Relaxed structures from a DFT study of the gas-phase ligand exchange Al(CH3CH(CH3)O)(CH3)2 + AlH3 → AlH(CH3)2 + AlH2(CH3CH(CH3)O)

They can include metastable forms and fragments. Learned potentials proposed many of the starting structures.

A free molecule (1 Al, 3 C, 9 H and 1 O atoms, singlet), relaxed in ωB97X-D3(BJ):
14
pbc="F F F"
Al -1.524 -1.989 -0.444
C 0.272 1.353 -0.914
H 1.173 1.086 -1.489
H -0.578 1.411 -1.613
H 0.421 2.349 -0.468
C 0.011 0.307 0.164
H -0.907 0.593 0.716
C 1.162 0.205 1.158
H 0.943 -0.55 1.929
H 1.336 1.171 1.659
H 2.085 -0.092 0.637
O -0.184 -0.957 -0.455
H -2.813 -1.548 0.366
H -1.396 -3.34 -1.248
